Relaxed structures: P63/mmc Cr2AlC(0001) on P42/mnm MoO2(100)

4 cells of Cr2AlC(0001) on 2 of MoO2(100), with [2-1-10] along [001]; the film is strained by +0.4% and −4.2% in the plane and +0.9% along its normal. The learned potential PET-MAD placed the film on the substrate, for up to three pairs of terminations. DFT then relaxed up to 6 Å on each side of the interface, with the rest of the substrate held and the rest of the film rigid, and the same atoms of each slab alone.

The interface (8 Al, 8 C, 16 Cr, 10 Mo and 20 O atoms), relaxed in r2SCAN+rVV10:
62
Lattice="-5.4114 0 0 -2.7057 -4.912 0 0 0 38.4" pbc="T T F"
O -6.77 -4.74 7.197
O -4.064 -4.74 7.197
Mo -5.415 -4.893 8.537
Mo -2.71 -4.893 8.537
O -4.06 -1.136 9.409
O -1.354 -1.136 9.409
O -5.411 -3.515 9.781
O -2.705 -3.515 9.781
Mo -6.765 -2.469 10.953
Mo -4.059 -2.469 10.953
O -5.412 -1.381 11.957
O -2.707 -1.381 11.957
O -6.764 -3.844 12.278
O -4.058 -3.844 12.278
Mo -2.706 0 13.37
Mo 0 0 13.37
O -4.035 -1.085 14.393
O -1.38 -1.102 14.397
O -2.714 -3.584 14.741
O -5.41 -3.494 14.82
Mo -1.482 -2.461 15.824
Mo -3.929 -2.417 15.799
O -5.431 -1.427 16.783
O -2.683 -1.247 16.825
O -6.806 -3.833 17.317
O -4.026 -3.734 17.291
Mo -0.101 -0.048 18.23
Mo -5.311 -4.876 18.273
O -4.056 -1.375 19.123
O -1.382 -1.426 19.205
Cr -6.782 -4.89 20.486
Cr -4.06 -4.883 20.517
Cr -5.274 -2.355 20.489
Cr -2.852 -2.35 20.484
C -6.772 -3.193 21.462
C -4.069 -3.24 21.656
C -5.408 -0.783 21.659
C -2.726 -0.776 21.653
Cr -1.362 -1.653 22.646
Cr -5.461 -4.051 22.669
Cr -2.674 -4.05 22.672
Cr -4.064 -1.632 22.733
Al -6.77 -4.897 24.814
Al -5.428 -2.457 24.811
Al -2.701 -2.457 24.812
Al -1.359 -0.002 24.789
Cr -5.418 -4.063 26.895
Cr -2.712 -4.063 26.895
Cr -4.065 -1.607 26.895
Cr -1.359 -1.607 26.895
C -6.772 -3.232 27.995
C -4.066 -3.232 27.995
C -5.419 -0.776 27.995
C -2.713 -0.776 27.995
Cr -6.771 -4.857 29.073
Cr -4.066 -4.857 29.073
Cr -5.418 -2.401 29.073
Cr -2.713 -2.401 29.073
Al -5.418 -4.038 31.251
Al -2.713 -4.038 31.251
Al -4.066 -1.582 31.251
Al -1.36 -1.582 31.251

The strained slab of P63/mmc Cr2AlC(0001) alone (8 Al, 8 C and 16 Cr atoms), relaxed in r2SCAN+rVV10:
32
Lattice="-5.4114 0 0 -2.7057 -4.912 0 0 0 24" pbc="T T F"
Cr -6.757 -4.894 6.681
Cr -4.051 -4.894 6.681
Cr -5.404 -2.438 6.681
Cr -2.699 -2.438 6.681
C -6.757 -3.268 7.714
C -4.051 -3.268 7.714
C -5.404 -0.812 7.714
C -2.699 -0.812 7.714
Cr -5.403 -4.089 8.825
Cr -2.697 -4.089 8.825
Cr -4.05 -1.633 8.825
Cr -1.344 -1.633 8.825
Al -5.407 -2.488 10.92
Al -2.701 -2.488 10.92
Al -4.054 -0.032 10.92
Al -1.348 -0.032 10.92
Cr -5.405 -4.097 13.012
Cr -2.699 -4.097 13.012
Cr -4.052 -1.641 13.012
Cr -1.347 -1.641 13.012
C -6.759 -3.266 14.112
C -4.053 -3.266 14.112
C -5.406 -0.81 14.112
C -2.701 -0.81 14.112
Cr -6.759 -4.891 15.19
Cr -4.053 -4.891 15.19
Cr -5.406 -2.435 15.19
Cr -2.7 -2.435 15.19
Al -5.406 -4.072 17.368
Al -2.7 -4.072 17.368
Al -4.053 -1.616 17.368
Al -1.347 -1.616 17.368

The interface (8 Al, 8 C, 16 Cr, 10 Mo and 20 O atoms), relaxed in r2SCAN+rVV10:
62
Lattice="-5.4114 0 0 -2.7057 -4.912 0 0 0 38.4" pbc="T T F"
O -6.77 -4.74 7.237
O -4.064 -4.74 7.237
Mo -5.415 -4.893 8.577
Mo -2.71 -4.893 8.577
O -4.06 -1.136 9.449
O -1.354 -1.136 9.449
O -5.411 -3.515 9.82
O -2.705 -3.515 9.82
Mo -6.765 -2.469 10.993
Mo -4.059 -2.469 10.993
O -5.412 -1.381 11.997
O -2.707 -1.381 11.997
O -6.764 -3.844 12.318
O -4.058 -3.844 12.318
Mo -2.706 0 13.409
Mo 0 0 13.409
O -4.035 -1.082 14.471
O -1.376 -1.064 14.457
O -2.701 -3.566 14.767
O -5.407 -3.48 14.859
Mo -1.481 -2.414 15.83
Mo -3.937 -2.469 15.868
O -5.402 -1.465 16.879
O -2.699 -1.309 16.933
O -4.023 -3.868 17.343
O -6.81 -3.756 17.283
Mo -5.288 -0.049 18.239
Mo -5.577 -4.885 18.285
O -4.065 -1.462 19.349
O -1.369 -1.269 19.421
Al -4.074 -4.45 20.641
Al -5.417 -1.97 20.579
Al -2.725 -1.951 20.585
Al -6.786 -4.36 20.731
Cr -6.778 -2.798 22.704
Cr -4.072 -2.814 22.683
Cr -5.424 -0.359 22.714
Cr -2.726 -0.357 22.716
C -5.425 -3.632 23.782
C -2.721 -3.633 23.782
C -4.074 -1.188 23.79
C -1.368 -1.177 23.796
Cr -6.779 -4.459 24.875
Cr -4.073 -4.457 24.876
Cr -5.425 -2.009 24.878
Cr -2.721 -2.009 24.879
Al -6.78 -2.853 26.969
Al -4.075 -2.853 26.969
Al -5.428 -0.397 26.969
Al -2.722 -0.397 26.969
Cr -6.778 -4.473 29.074
Cr -4.072 -4.473 29.074
Cr -5.425 -2.017 29.074
Cr -2.719 -2.017 29.074
C -5.427 -3.645 30.193
C -2.721 -3.645 30.193
C -4.074 -1.189 30.193
C -1.368 -1.189 30.193
Cr -6.779 -2.814 31.245
Cr -4.074 -2.814 31.245
Cr -5.426 -0.358 31.245
Cr -2.721 -0.358 31.245

The strained slab of P63/mmc Cr2AlC(0001) alone (8 Al, 8 C and 16 Cr atoms), relaxed in r2SCAN+rVV10:
32
Lattice="-5.4114 0 0 -2.7057 -4.912 0 0 0 24" pbc="T T F"
Al -6.769 -4.684 6.722
Al -4.063 -4.684 6.722
Al -5.416 -2.228 6.722
Al -2.71 -2.228 6.722
Cr -6.768 -3.052 8.823
Cr -4.062 -3.052 8.823
Cr -5.415 -0.596 8.823
Cr -2.709 -0.596 8.823
C -5.415 -3.88 9.915
C -2.71 -3.88 9.915
C -4.062 -1.424 9.915
C -1.357 -1.424 9.915
Cr -6.768 -4.707 11.005
Cr -4.062 -4.707 11.005
Cr -5.415 -2.251 11.005
Cr -2.709 -2.251 11.005
Al -6.768 -3.095 13.096
Al -4.062 -3.095 13.096
Al -5.415 -0.639 13.096
Al -2.71 -0.639 13.096
Cr -6.766 -4.715 15.201
Cr -4.06 -4.715 15.201
Cr -5.413 -2.259 15.201
Cr -2.707 -2.259 15.201
C -5.415 -3.886 16.32
C -2.709 -3.886 16.32
C -4.062 -1.431 16.32
C -1.356 -1.431 16.32
Cr -6.767 -3.056 17.372
Cr -4.061 -3.056 17.372
Cr -5.414 -0.6 17.372
Cr -2.709 -0.6 17.372
